Relaxed point defects in Sm3Bi5O12 (P1)

Each is one defect in a periodic cell, named by the atoms that it adds and removes. Nearby atoms may have rearranged, and its site needn't be the most stable one. Unless it was free, the lattice is the bulk crystal's, which may come from another functional.

O in place of one Bi atom (Bi19O49Sm12, charge +4, atomic moments summing to 0.9 μB), loosely relaxed in r2SCAN:
80
Lattice="6.401 8.9718 0.0405 -6.4181 4.5521 7.8888 6.4689 -4.5002 7.8926" pbc="T T T"
O 0.881 0.987 1.827
O 5.27 7.693 1.89
O 2.786 3.627 2.043
Sm 6.579 5.78 2.043
Bi 3.05 7.867 2.192
O -0.933 2.451 3.457
O 2.43 6.324 3.641
O 5.561 4.404 3.696
Sm 6.246 9.022 3.717
Sm 0.045 6.652 3.947
Bi 3.375 4.3 4.049
Sm 3.21 11.185 3.972
O 3.904 1.742 4.13
Sm 6.353 2.127 4.114
O 7.277 6.94 4.056
O 4.059 9.025 4.485
O -0.798 5.202 5.564
Bi -2.986 5.396 5.608
O 0.437 8.104 5.599
O 0.898 0.807 5.686
Bi 6.59 5.491 5.732
O 3.447 -0.947 5.819
Bi -0.125 3.067 5.972
Bi 3.007 1.151 6.13
O -2.795 3.311 6.087
O 9.186 5.367 6.126
Bi 3.197 7.668 6.067
Bi -0.108 10.136 6.064
O 6.824 3.159 6.344
O 1.885 3.772 6.279
O 4.429 5.845 6.326
O 7.179 0.266 7.212
O -2.636 6.683 7.298
O 7.219 6.832 7.471
Bi 2.999 -2.065 7.611
O 4.232 8.765 7.595
Bi -0.191 6.888 7.734
Sm 0.05 0.044 7.912
Sm 3.199 4.56 8.008
O 5.01 -2.533 8.141
O -0.335 2.362 8.118
O 4.513 2.656 8.099
Bi 6.577 2.178 8.229
O -0.797 8.956 8.209
O 1.177 11.601 8.198
O 2.55 -0.029 8.269
O 9.084 2.16 8.295
O 2.089 6.732 8.31
Bi 3.275 11.149 8.347
Bi 6.451 -1.484 9.511
O 8.949 6.195 9.626
O 2.142 3.266 9.769
O -0.755 6.212 9.774
Bi 3.387 7.649 9.839
O 5.767 0.887 9.863
Sm 3.464 1.389 9.869
O 7.002 3.435 9.859
Bi -2.982 5.914 9.863
Bi 6.643 5.959 9.889
O -2.584 3.55 10.038
O 4.155 5.467 10.016
O 6.096 8.094 10.009
Bi -0.124 3.406 10.126
O 2.447 9.861 10.105
O -0.799 1.752 11.354
O 2.71 0.006 11.612
Sm 2.928 4.573 11.741
O 2.264 7.026 11.739
O 0.61 4.528 11.78
Sm 3.268 11.152 11.915
O 3.999 2.44 12.031
O 7.313 6.268 11.978
Bi 0.289 -0.036 12.095
O 4.242 5.398 13.588
O 5.273 8.171 13.835
Bi 3.108 7.551 13.897
O 1.436 0.865 14.01
O 1.706 5.129 14.1
Sm 3.327 4.46 15.669
Sm 6.437 8.985 15.736

O in place of one Bi atom (Bi19O49Sm12, charge -2, atomic moments summing to 0.9 μB), loosely relaxed in r2SCAN:
80
Lattice="6.401 8.9718 0.0405 -6.4181 4.5521 7.8888 6.4689 -4.5002 7.8926" pbc="T T T"
Bi 0.06 3.125 1.783
O 1.001 1.007 1.919
O 5.281 7.8 1.935
Bi 3.437 1.437 1.981
Sm 6.584 5.862 2.009
O 2.901 3.676 2.093
Bi 3 7.857 2.194
O -0.971 2.42 3.511
O 5.591 4.484 3.653
O 2.451 6.36 3.701
Sm 6.235 9.054 3.73
O 7.35 7.059 3.871
Sm 3.154 11.226 4.016
Sm 6.4 2.163 4.094
Bi 3.438 4.321 4.141
O 4.034 1.912 4.242
O 4.03 9.037 4.546
O 8.975 5.179 5.541
O 3.502 -0.895 5.575
O 0.47 8.169 5.612
O 0.909 0.716 5.691
O -0.463 5.262 5.691
Bi 6.627 5.506 5.695
Bi -0.123 3.096 5.972
Bi 9.447 3.075 5.956
Bi 3.124 7.609 6.026
Bi 3.034 1.107 6.133
O -2.816 3.27 6.104
Bi -0.133 10.174 6.101
O 6.742 3.327 6.223
O 4.256 5.717 6.228
O 1.965 3.569 6.305
O 7.46 -0.327 7.282
Bi 3.081 -2.115 7.64
O 7.039 6.654 7.63
O 4.277 8.561 7.602
O -2.625 6.658 7.683
Bi -0.197 6.875 7.747
Sm -3.069 8.976 7.796
Sm 6.395 -4.442 7.888
Sm 0.097 -0.015 7.876
O -0.405 2.26 8.035
Sm 3.188 4.528 7.991
O 4.43 2.649 8.15
O 1.135 11.648 8.138
O 2.528 -0.055 8.248
Bi 6.494 2.107 8.205
O -0.739 8.979 8.227
Bi 3.249 11.136 8.209
O 5.206 -2.4 8.343
O 2.08 6.713 8.304
O 9.346 2.078 8.372
O 2.101 3.289 9.748
O 7.022 3.409 9.834
O -2.724 3.546 9.779
O -0.672 6.249 9.817
O 8.94 6.167 9.787
Bi 3.427 7.691 9.753
Sm 3.417 1.386 9.919
O 4.137 5.501 9.908
Bi 6.7 5.969 9.882
O 5.616 0.771 10.045
O 6.117 8.117 10.007
O 2.381 9.797 9.989
Bi -0.118 3.51 10.086
O -0.782 1.824 11.306
O 2.484 0.014 11.548
Sm 2.989 4.604 11.665
O 2.352 7.016 11.747
Sm 6.396 2.18 11.84
O 4.161 2.627 11.772
O 0.697 4.583 11.827
Sm 3.229 11.211 11.788
Bi 0.221 -0.013 12.123
O 7.293 6.382 12.096
Bi 3.355 0.931 13.594
O 4.259 5.313 13.552
O 5.122 8.258 13.995
O 1.238 0.821 14.061
O 1.577 4.993 14.146

O in place of one Bi atom (Bi19O49Sm12, charge -4, atomic moments summing to 0.9 μB), relaxed in r2SCAN:
80
Lattice="6.401 8.9718 0.0405 -6.4181 4.5521 7.8888 6.4689 -4.5002 7.8926" pbc="T T T"
Bi 0.19 3.167 1.74
O 0.973 0.951 1.89
Bi 3.347 1.421 1.925
O 2.499 3.491 1.927
O 5.302 7.847 1.881
O -0.879 2.461 3.608
O 6.161 4.436 3.554
Sm 6.231 9.096 3.723
O 2.326 6.756 3.793
O 7.367 7.14 3.854
O 3.886 1.481 4.033
Sm -3.186 2.317 3.994
Sm 6.125 2.273 4.094
O 4.038 9.11 4.455
O 9.163 5.239 5.59
Bi 6.353 5.285 5.553
O 0.231 8.229 5.585
O 3.737 -0.876 5.698
O 0.921 0.739 5.694
O -0.536 5.289 5.652
O 4.902 3.608 5.86
Bi 3.031 7.79 5.903
Bi -0.146 3.108 5.985
Bi 3.04 1.262 6.074
O -2.758 3.334 6.09
O 7.132 3.131 6.164
O 4.321 6.158 6.17
O 1.897 3.498 6.47
O 7.437 -0.282 7.36
O -2.505 6.809 7.463
O 4.248 8.812 7.522
Bi 9.401 6.856 7.642
Sm 3.432 4.564 7.67
Bi -0.219 6.965 7.734
O 6.99 6.647 7.777
Sm 12.807 4.477 7.921
Sm 6.483 8.934 7.88
Sm -3.225 8.998 7.899
O 5.287 -2.402 8.037
O 1.15 11.594 7.956
O 2.488 0.013 8.2
Bi 6.529 2.072 8.227
O -0.433 2.259 8.16
O 4.424 2.588 8.234
O 2.127 6.682 8.239
Bi 3.338 11.111 8.164
O 9.241 2.176 8.279
O -0.808 9.055 8.262
Bi 3.38 7.677 9.693
O 2.071 3.297 9.812
O -2.668 3.519 9.803
O 6.99 3.539 9.777
O 4.253 5.489 9.785
O 9.016 6.129 9.834
O -0.699 6.26 9.782
Sm 3.404 1.424 9.884
Bi 6.706 5.967 9.885
Sm 0.233 10.468 9.862
Bi -0.155 3.526 10.028
Bi 9.453 3.476 10.047
O 6.114 8.215 10.04
O 2.46 9.858 9.968
O 5.694 0.822 10.055
O 2.468 0.015 11.492
O -0.727 1.951 11.459
Sm 2.987 4.652 11.531
O 2.331 6.978 11.592
Sm 6.483 2.229 11.807
O 4.123 2.621 11.797
Sm 3.172 11.274 11.804
Bi 0.293 -0.11 12.032
O 0.715 4.571 12.199
O 7.332 6.527 12.227
Bi 3.512 1.077 13.536
O 3.99 5.293 13.569
Bi -0.116 3.138 13.796
Bi 2.998 7.643 13.751
Bi 6.147 5.735 14.04
O 5.196 8.153 14.02
O 1.162 1.264 14.081

Sm in place of one O atom (Bi20O47Sm13, charge +1), loosely relaxed in r2SCAN:
80
Lattice="6.401 8.9718 0.0405 -6.4181 4.5521 7.8888 6.4689 -4.5002 7.8926" pbc="T T T"
O 5.358 7.943 1.731
O 1.071 1.063 1.914
Bi 0.183 3.271 1.889
O 2.858 3.607 2.02
Bi 3.511 1.426 2.063
Bi 3.245 7.56 2.258
Bi 3.803 4.792 3.627
O -0.94 2.368 3.667
O 6.157 4.464 3.659
Sm 6.223 9.062 3.654
O 7.43 7.152 3.825
O 1.859 6.108 3.961
Sm 6.427 2.218 4.103
Sm -3.258 2.325 4.058
O 4.185 1.601 4.276
O 4.021 8.759 4.418
O 0.395 8.463 5.436
O 8.952 5.307 5.473
Bi 6.776 5.513 5.602
O -0.576 5.591 5.644
Sm 1.433 4.802 5.736
O 3.719 -0.84 5.761
O 0.755 0.464 5.772
Bi 6.331 -1.293 5.946
Bi 9.515 3.186 5.936
Bi -0.491 2.346 6.024
Bi 3.048 7.704 6.008
Bi 2.996 1.119 6.103
O 3.968 5.711 6.065
O 6.88 3.349 6.173
O -2.887 3.482 6.198
O 7.489 -0.344 7.54
O 4.241 8.433 7.61
O 1.704 5.495 7.746
O -2.45 6.727 7.668
O 4.324 2.325 7.758
Bi -0.265 7.025 7.799
Sm 6.543 -4.329 7.896
O 6.995 6.479 7.896
Bi 9.507 6.782 7.875
Sm 6.452 8.75 8.031
Bi 6.569 2.058 8.076
Bi -3.055 2.242 8.117
O 1.269 11.742 8.109
O 9.139 2.18 8.214
Sm 3.666 4.509 8.163
O 5.345 -2.232 8.32
O 2.462 -0.158 8.282
O -0.806 9.172 8.307
O -0.144 2.01 8.407
O 6.647 3.634 9.611
O 2.298 3.391 9.749
O -2.527 3.59 9.711
O -0.594 6.316 9.827
Bi 3.4 7.805 9.776
Sm 3.393 1.348 9.853
Bi 0.011 3.504 9.943
O 4.325 5.574 9.947
O 9.057 6.051 9.92
Sm 0.302 10.506 9.853
O 5.615 0.889 9.978
Bi 6.76 5.819 9.995
O 2.593 9.897 10.043
O 5.473 8.265 10.192
O 2.612 -0.007 11.521
O -0.682 2.138 11.554
Sm -3.095 2.386 11.734
Sm 6.245 2.534 11.672
Sm 3.054 4.685 11.666
O 4.011 2.643 11.783
O 2.462 7.075 11.768
Bi 0.237 0.017 12.097
O 7.302 6.7 12.287
O 0.88 4.606 12.353
Bi 3.505 1.105 13.552
O 4.103 5.385 13.622
O 5.236 8.477 13.9
O 1.118 1.382 13.979
Bi 6.236 5.83 14.062
Sm 3.31 4.539 15.729

Sm in place of one O atom (Bi20O47Sm13, charge +3), loosely relaxed in r2SCAN:
80
Lattice="6.401 8.9718 0.0405 -6.4181 4.5521 7.8888 6.4689 -4.5002 7.8926" pbc="T T T"
Bi 3.293 1.332 1.923
Sm 6.411 5.867 1.943
O 5.203 7.912 1.938
O 1.148 0.956 1.999
O 2.807 3.574 2.066
Bi 2.926 7.82 2.211
O -0.923 2.39 3.606
O 5.452 4.488 3.589
O 2.382 6.279 3.708
Sm 9.398 6.776 3.76
Sm 6.222 9.081 3.755
O 7.177 7.037 3.912
O 4.125 1.704 3.974
Sm 6.413 2.245 3.991
Sm 3.238 11.116 3.972
Bi 3.342 4.267 4.098
O 4.116 8.94 4.75
O 8.995 5.195 5.378
O 3.577 -0.892 5.511
O -0.675 5.215 5.453
O 0.885 0.758 5.647
Bi -2.834 5.538 5.556
Bi 6.585 5.457 5.602
O 0.188 8.059 5.602
Bi -0.208 3.065 5.936
Bi 9.381 3.143 5.986
Bi 3.109 7.531 5.992
Bi 3.02 1.084 6.06
O 6.777 3.2 6.096
O -2.795 3.254 6.095
O 4.256 5.707 6.154
O 1.782 3.786 6.318
O 7.399 -0.251 7.387
O 7.112 6.625 7.476
O -2.34 6.708 7.631
Bi 9.426 6.81 7.583
Bi -0.211 6.939 7.574
Sm 6.328 8.83 7.655
O 4.064 8.294 7.783
Sm 3.284 4.316 7.891
O 2.534 -0.068 7.999
O 4.379 2.431 7.974
Bi 6.531 2.066 8.107
Sm 12.657 4.597 8.115
O -0.77 9.006 8.081
Bi 3.089 11.114 8.081
O 1.024 11.726 8.087
O -0.453 2.102 8.168
O 5.267 -2.237 8.334
O 9.26 2.007 8.475
O -2.762 3.491 9.618
Bi 6.572 -1.221 9.713
O 2.02 3.198 9.677
O 3.749 5.605 9.684
O 8.945 6.047 9.696
O 0.614 6.941 9.685
Sm 2.746 7.665 9.71
Sm 3.28 1.228 9.832
Bi -0.155 3.502 9.753
O 6.968 3.541 9.783
Bi 6.784 5.926 9.825
O 6.726 8.318 9.775
O 5.571 0.767 9.948
O 2.18 9.864 9.964
Bi 5.34 9.015 11.196
O -0.771 2.168 11.328
O 2.717 -0.117 11.611
Sm 2.971 4.597 11.552
Sm 6.374 2.201 11.664
O 4.095 2.549 11.699
O 2.467 7.015 11.872
O 7.324 6.142 11.973
O 0.749 4.565 12.185
Bi 7.301 8.397 13.112
O 4.004 5.184 13.586
Bi -0.134 3.256 13.733
Bi 6.083 5.551 13.976
O 1.001 1.416 14.117
O 5.128 8.233 14.177
Sm 3.214 4.44 15.719

Sm in place of one O atom (Bi20O47Sm13, charge +5), loosely relaxed in r2SCAN:
80
Lattice="6.401 8.9718 0.0405 -6.4181 4.5521 7.8888 6.4689 -4.5002 7.8926" pbc="T T T"
O 5.354 7.862 1.813
O 1.114 1.045 1.853
Bi 0.235 3.262 1.873
Sm 6.613 5.901 1.996
O 2.871 3.656 2.149
Bi 3.001 7.911 2.232
O -0.989 2.454 3.564
Sm 6.082 9.197 3.566
O 5.667 4.566 3.708
O 2.382 6.358 3.715
O 7.55 7.255 3.807
Sm 0.039 6.751 4.008
Sm 3.12 11.225 4.103
Bi 3.443 4.332 4.152
O 3.841 8.963 4.341
O 4.241 2.087 4.484
O 3.802 -1.434 5.417
O 0.489 0.634 5.73
Bi -2.95 5.547 5.735
O 0.944 8.277 5.718
Bi 6.446 5.133 5.76
O -0.516 5.336 5.803
Bi -0.166 3.084 5.919
Bi 3.084 7.626 5.916
Sm 8.063 7.791 5.864
O -2.622 3.213 6.1
O 6.787 3.085 6.171
Bi -0.106 10.239 6.225
Bi 3.238 1.529 6.273
O 2.12 3.368 6.283
O 4.466 5.31 6.29
O 7.401 -0.169 7.525
O 4.085 8.835 7.497
O 6.865 6.797 7.595
O -2.712 6.614 7.758
Bi -0.138 6.906 7.775
O 1.126 11.478 7.81
O 4.36 2.352 7.915
Sm -6.331 4.605 7.883
Sm -3.157 8.946 7.927
Bi 3.332 11.097 8.002
O 9.166 2.186 8.14
O -0.358 2.345 8.062
Sm 3.247 4.498 8.053
Bi 9.695 6.646 8.097
Bi 6.675 2.038 8.245
O 2.038 6.458 8.199
Sm 6.241 9.022 8.158
O 5.399 -2.302 8.313
O 2.61 -0.296 8.33
O -0.778 9.079 8.251
O -2.612 3.604 9.622
Bi 3.311 7.646 9.731
O 2.242 3.255 9.819
O -0.578 6.156 9.784
Bi 0.035 3.563 9.931
O 4.375 5.358 9.909
Bi -2.989 5.927 9.857
Bi 6.581 5.873 9.927
O 9.127 5.864 9.936
Sm 3.487 1.284 9.966
O 7.018 3.613 9.989
O 2.363 9.689 10.035
O 5.732 0.884 10.127
O 5.67 8.216 10.181
O -0.542 1.956 11.291
Sm -2.855 2.181 11.289
O 2.483 -0.017 11.558
Sm 3.093 4.582 11.667
O 2.421 6.937 11.659
Sm 0.09 6.721 11.869
O 4.176 2.57 12.002
Bi 0.279 -0.096 12.055
O 7.227 6.502 12.115
O 0.82 4.526 12.212
O 3.943 5.437 13.702
Bi -0.078 3.229 13.799
Bi 3.209 7.455 13.938
O 1.113 1.373 14.015
O 5.245 8.145 14.123

Sm in place of one O atom (Bi20O47Sm13, charge -1), loosely relaxed in r2SCAN:
80
Lattice="6.401 8.9718 0.0405 -6.4181 4.5521 7.8888 6.4689 -4.5002 7.8926" pbc="T T T"
O 5.359 7.955 1.815
O 1.048 1.07 1.925
Bi 0.168 3.306 1.866
O 2.867 3.549 2.016
Sm 6.615 5.946 2.021
Bi 3.362 1.361 2.102
Bi 3.247 7.458 2.353
Sm -0.147 0.179 3.672
O -0.769 2.548 3.694
O 6.041 4.398 3.66
Bi 3.66 4.6 3.796
O 1.738 5.968 3.789
O 7.412 7.102 3.877
Sm -3.129 2.388 4.026
O 4.079 1.83 4.218
Sm 6.424 2.198 4.154
O 4.026 9.232 4.191
O 3.644 -0.805 5.506
O 8.966 5.194 5.49
O 0.33 8.026 5.519
O -0.659 5.282 5.579
Bi 6.764 5.519 5.609
O 0.882 0.765 5.66
Bi 4.077 7.746 5.87
Bi -0.077 3.017 5.961
Bi 9.504 3.073 6.01
Sm 1.572 6.015 6.002
Bi 3.021 1.177 6.053
O -3.218 3.468 6.141
Bi -0.096 10.043 6.094
O 6.792 3.269 6.245
O 3.803 5.338 6.19
O 7.613 -0.412 7.329
Bi 3.131 -2.142 7.736
O 7.15 6.549 7.705
O -2.567 6.662 7.749
O 4.261 8.722 7.82
Sm 6.54 8.858 7.838
Sm 6.483 -4.428 7.913
O 4.32 2.416 7.942
Bi -0.425 6.956 8.023
O 2.534 -0.099 8.122
Bi 6.474 2.049 8.052
Bi 3.264 11.148 8.083
O 1.164 11.637 8.109
O 9.195 2.178 8.229
O 5.391 -2.227 8.275
O -0.011 2.085 8.348
Sm 3.614 4.524 8.283
O 2.159 6.511 8.353
O -0.798 9.017 8.364
O 6.609 3.49 9.583
O -2.583 3.467 9.705
O 2.184 3.494 9.74
Bi 3.363 7.728 9.745
Sm 3.207 1.359 9.803
O 9.094 6.414 9.845
Bi 6.871 5.939 9.931
O -0.68 6.212 9.938
O 2.409 9.836 9.945
O 5.35 0.694 10.013
Bi -0.101 3.421 10.002
O 6.225 8.106 10.015
O 4.413 5.56 10.067
O 2.367 0.105 11.543
O -0.704 1.877 11.463
Sm 6.087 2.325 11.5
O 3.891 2.594 11.74
Sm 3.004 4.677 11.698
O 2.313 6.957 11.7
Sm 3.249 11.228 11.73
Bi 6.644 8.832 12.071
O 7.356 6.412 12.195
O 0.788 4.496 12.302
Bi 3.399 1.081 13.581
O 4.203 5.266 13.628
Bi -0.095 3.162 13.844
O 1.069 1.311 13.999
O 5.129 8.244 14.178
Sm 3.295 4.536 15.762

Sm in place of one O atom (Bi20O47Sm13, charge +2, atomic moments summing to 0.6 μB), loosely relaxed in r2SCAN:
80
Lattice="6.401 8.9718 0.0405 -6.4181 4.5521 7.8888 6.4689 -4.5002 7.8926" pbc="T T T"
O 1.156 0.982 1.94
Sm 6.403 5.876 1.937
O 5.21 7.932 1.928
O 2.818 3.545 2.07
Bi 2.924 7.798 2.24
O -0.866 2.466 3.616
O 5.468 4.502 3.605
O 2.317 6.208 3.666
Sm 6.219 9.111 3.739
Sm 9.374 6.765 3.754
O 7.174 7.061 3.875
O 4.116 1.76 4.041
Sm 6.406 2.243 4.013
Sm 3.26 11.124 3.959
Bi 3.335 4.255 4.116
O 4.161 9.112 4.761
O 8.987 5.201 5.376
O 3.564 -0.892 5.49
O -0.668 5.205 5.46
O 0.917 0.767 5.624
Bi 6.554 5.46 5.61
Bi -2.847 5.558 5.592
O 0.19 8.048 5.586
Bi -0.226 3.06 5.907
Bi 9.392 3.153 5.978
Bi 3.04 1.094 6.061
O -2.819 3.289 6.108
O 6.754 3.253 6.11
Bi 3.132 7.524 6.056
O 4.247 5.631 6.205
O 1.798 3.712 6.254
O 7.411 -0.254 7.377
O 7.128 6.605 7.507
Bi 9.444 6.816 7.587
Bi -0.14 6.896 7.604
Sm 6.383 8.84 7.647
O -2.445 6.68 7.67
O 4.142 8.3 7.801
Sm 3.234 4.326 7.903
O 2.543 -0.078 8.022
O 4.379 2.471 8.02
Bi 6.52 2.091 8.116
Sm 12.671 4.59 8.093
O -0.76 8.981 8.081
Bi 3.083 11.088 8.05
O 1.011 11.699 8.068
O -0.467 2.065 8.207
O 5.278 -2.239 8.338
O 9.294 2.008 8.485
O -2.774 3.447 9.59
Sm 2.701 7.626 9.637
Bi 6.598 -1.189 9.685
O 1.992 3.212 9.692
O 3.77 5.593 9.706
O 8.962 6.014 9.689
O 0.558 6.872 9.734
Bi -0.19 3.497 9.758
O 6.986 3.534 9.786
Bi -3.108 5.894 9.8
Bi 6.794 5.933 9.818
O 6.742 8.315 9.778
O 5.559 0.783 9.922
Sm 3.257 1.247 9.853
O 2.16 9.831 9.951
Bi 5.3 9.015 11.118
O -0.752 2.151 11.336
O 2.7 -0.096 11.624
Sm 2.973 4.605 11.562
Sm 6.372 2.185 11.67
O 4.094 2.568 11.69
O 2.461 7.023 11.86
O 7.354 6.171 11.977
O 0.745 4.562 12.196
Bi 7.27 8.389 13.055
O 4.005 5.196 13.595
Bi -0.141 3.249 13.734
Bi 6.097 5.525 13.988
O 1.014 1.421 14.083
O 5.11 8.249 14.174
Sm 3.229 4.428 15.719

Sm in place of one O atom (Bi20O47Sm13, charge +4, atomic moments summing to 0.7 μB), loosely relaxed in r2SCAN:
80
Lattice="6.401 8.9718 0.0405 -6.4181 4.5521 7.8888 6.4689 -4.5002 7.8926" pbc="T T T"
Bi 0.296 3.177 1.823
O 1.162 1 1.909
O 5.428 7.801 1.855
O 2.762 3.707 2.12
Bi 3.031 7.92 2.186
O -0.922 2.384 3.568
Sm 6.163 9.113 3.641
O 5.661 4.543 3.732
O 2.383 6.389 3.708
Sm 0.041 6.747 3.939
O 7.557 7.154 3.968
Bi 3.396 4.321 4.144
Sm 3.164 11.198 4.085
O 4.145 2.064 4.327
O 3.883 8.944 4.293
O 3.812 -1.369 5.532
O 0.986 8.29 5.635
O -0.452 5.284 5.666
Bi -2.94 5.551 5.703
O 0.527 0.516 5.789
Bi 6.405 5.087 5.755
Bi -0.199 3.093 5.865
Bi 3.082 7.674 5.885
O 6.743 3.052 6.133
O -2.618 3.194 6.073
Sm 8.081 7.65 6.093
Bi -0.089 10.247 6.207
Bi 3.19 1.505 6.283
O 2.097 3.366 6.252
O 4.422 5.271 6.257
O 4.008 9.026 7.42
O 7.459 -0.333 7.492
O -2.648 6.634 7.679
O 6.744 6.757 7.783
Bi -0.142 6.919 7.763
O 1.12 11.349 7.78
O 4.354 2.405 7.917
Sm -6.289 4.516 7.902
Sm -3.147 8.941 7.898
Sm 3.189 4.521 8.023
Bi 3.37 11.128 8.028
O 9.198 2.185 8.094
O -0.478 2.458 8.062
O 5.568 -2.482 8.182
Sm -0.137 0.195 8.159
O 2.183 0.249 8.203
Bi 6.616 1.999 8.235
O 2.056 6.541 8.201
O -0.765 8.999 8.331
Bi 3.507 -1.839 8.474
Bi 3.309 7.668 9.722
O 2.207 3.321 9.812
O 7.014 3.535 9.811
O -2.618 3.684 9.797
O 4.344 5.386 9.845
Bi 6.552 5.897 9.834
O -0.533 6.157 9.752
Sm 3.444 1.368 9.945
O 9.072 5.767 9.922
Bi -2.956 5.945 9.878
Sm 0.226 10.393 9.915
Bi -0.015 3.592 9.976
O 5.717 0.888 10.085
O 2.409 9.728 10.068
O 5.772 8.132 10.184
O -0.578 1.922 11.261
Sm -2.876 2.224 11.393
O 2.495 -0.045 11.471
Sm 3.062 4.619 11.643
O 2.363 6.945 11.569
Sm 0.048 6.679 11.883
O 4.166 2.615 11.973
Bi 0.324 -0.153 12.05
O 0.796 4.515 12.236
O 7.334 6.597 12.295
O 3.855 5.455 13.672
Bi -0.035 3.102 13.829
O 1.226 1.25 14.031
Bi 3.21 7.474 13.952
O 5.277 8.043 14.163

Bi in place of one O atom (Bi21O47Sm12, charge +1), loosely relaxed in r2SCAN:
80
Lattice="6.401 8.9718 0.0405 -6.4181 4.5521 7.8888 6.4689 -4.5002 7.8926" pbc="T T T"
O 5.275 7.805 1.833
O 1.04 1.008 1.9
Bi 0.198 3.216 1.89
O 2.958 3.639 2.083
O 2.506 6.449 3.488
O 5.847 4.478 3.644
Sm 6.178 9.027 3.62
O -0.97 2.373 3.655
O 7.382 7.113 3.821
Bi 3.58 4.407 4.005
Sm 6.456 2.221 4.082
O 4.107 2.074 4.35
O 3.973 9.03 4.488
O 3.675 -0.644 5.494
O 9.044 5.255 5.527
O -0.721 5.47 5.461
O 0.547 8.262 5.46
O 0.769 0.588 5.689
Bi 6.687 5.502 5.687
Bi -0.736 2.291 6.015
Bi 1.1 4.455 5.993
Bi 3.12 7.643 5.973
Bi 2.918 1.203 6.09
O -2.894 3.517 6.124
Bi -0.186 10.148 6.13
O 6.847 3.353 6.155
O 4.319 5.742 6.238
O 7.562 -0.474 7.524
O 4.274 8.573 7.561
Bi 3.124 -2.105 7.749
O 7.106 6.474 7.786
O -2.565 6.572 7.769
Sm -3.121 8.949 7.838
Sm 6.453 -4.42 7.894
O 4.352 2.615 7.942
Bi -0.124 6.881 7.877
Bi 6.478 2.056 8.047
Sm 6.508 8.725 7.961
O 2.559 -0.023 8.131
O 1.154 11.676 8.071
O 9.292 2.103 8.22
Sm 3.443 4.712 8.163
Bi 3.209 11.139 8.208
O 5.342 -2.264 8.329
O -0.701 8.954 8.27
O -0.269 1.957 8.36
O 2.124 6.79 8.496
O 6.987 3.443 9.603
O -2.613 3.53 9.72
Sm 3.424 1.449 9.85
O 2.18 3.444 9.753
O 9.042 6.322 9.823
Bi 3.449 7.825 9.837
O 5.625 0.814 9.907
Bi -0.107 3.403 9.94
Bi 9.471 3.408 9.909
O 4.359 5.589 9.95
Bi -2.96 5.946 9.9
O -0.633 6.202 9.86
Sm 0.195 10.438 9.869
Bi 6.754 5.906 9.985
O 2.432 9.897 9.961
O 6.177 8.08 10.077
O 2.479 0.117 11.531
O -0.72 1.96 11.48
Sm 6.459 2.312 11.644
O 4.233 2.711 11.626
Sm 3.063 4.651 11.658
O 2.375 7.014 11.667
Sm -3.191 2.333 11.753
Sm 3.188 -2.151 11.882
Bi 0.28 -0.049 12.059
O 7.313 6.534 12.222
O 0.856 4.565 12.403
Bi 3.469 1.137 13.571
O 4.144 5.231 13.619
Bi 3.087 7.682 13.835
Bi -0.049 3.199 13.874
O 1.113 1.321 14.04
O 5.17 8.283 14.063

Bi in place of one O atom (Bi21O47Sm12, charge +3), loosely relaxed in r2SCAN:
80
Lattice="6.401 8.9718 0.0405 -6.4181 4.5521 7.8888 6.4689 -4.5002 7.8926" pbc="T T T"
Bi 0.211 3.241 1.801
O 5.29 7.879 1.824
O 1.046 1.06 1.924
O 2.965 3.672 2.005
Bi 3.077 7.857 2.189
O 5.869 4.387 3.501
O -0.963 2.344 3.626
Sm 6.253 9.026 3.676
Bi 3.719 4.175 3.916
O 7.402 7.063 3.878
O 4.012 1.938 4.095
O 1.912 6.005 4.078
O 4.036 8.894 4.457
O -0.618 5.042 5.358
O 0.208 8.175 5.578
O 3.689 -0.771 5.651
O 0.82 0.686 5.683
Bi 6.669 5.529 5.698
Bi -0.547 2.764 5.759
O 8.997 5.383 5.79
Bi 1.511 5.007 5.902
Bi 6.388 -1.394 6.028
O -2.726 2.857 5.982
Bi 9.54 3.142 6.043
Bi 2.936 1.168 6.121
O 6.749 3.335 6.135
Bi 3.12 7.783 6.151
O 4.145 5.843 6.306
O -2.439 6.785 7.487
O 7.537 -0.408 7.561
O 7.114 6.653 7.627
O 4.262 8.811 7.633
Bi 9.489 6.841 7.65
Bi -0.17 7.031 7.847
Sm 6.475 -4.431 7.915
Sm 6.515 8.933 7.933
O 4.349 2.636 8.002
O 2.502 0.052 8.141
Bi 6.454 2.11 8.101
O 1.262 11.692 8.084
O 5.406 -2.253 8.22
O -0.318 2.23 8.242
O 9.325 2.317 8.157
O -0.735 9.11 8.243
Sm 3.498 4.727 8.308
Bi 3.361 11.1 8.264
O 2.251 6.832 8.56
O 9.243 5.503 9.687
Sm 3.324 1.4 9.842
O 6.955 3.444 9.756
O 2.224 3.488 9.789
Bi -2.943 5.902 9.768
O -0.633 6.084 9.793
O 5.51 0.852 9.934
O -2.551 3.581 9.919
Bi 6.721 5.849 9.865
Sm 0.256 10.477 9.851
Bi -0.136 3.427 10.039
Bi 3.467 7.84 9.963
O 6.285 8.126 10.022
O 4.489 5.443 10.124
O 2.467 9.839 10.059
O 2.499 -0.085 11.495
O -0.725 1.822 11.479
O 2.322 6.951 11.62
Sm 6.23 2.34 11.673
Sm -3.152 2.289 11.805
Sm 3.008 4.637 11.757
Sm 9.594 6.602 11.786
Sm 0.079 6.733 11.924
Bi 0.296 -0.136 11.996
O 3.888 2.48 12.014
O 7.296 6.292 12.029
O 0.836 4.572 12.441
Bi 3.421 0.984 13.56
O 4.127 5.413 13.63
O 1.232 1.341 14.033
Bi 6.283 5.689 13.987
O 5.164 8.325 14.108
Sm 3.349 4.54 15.697
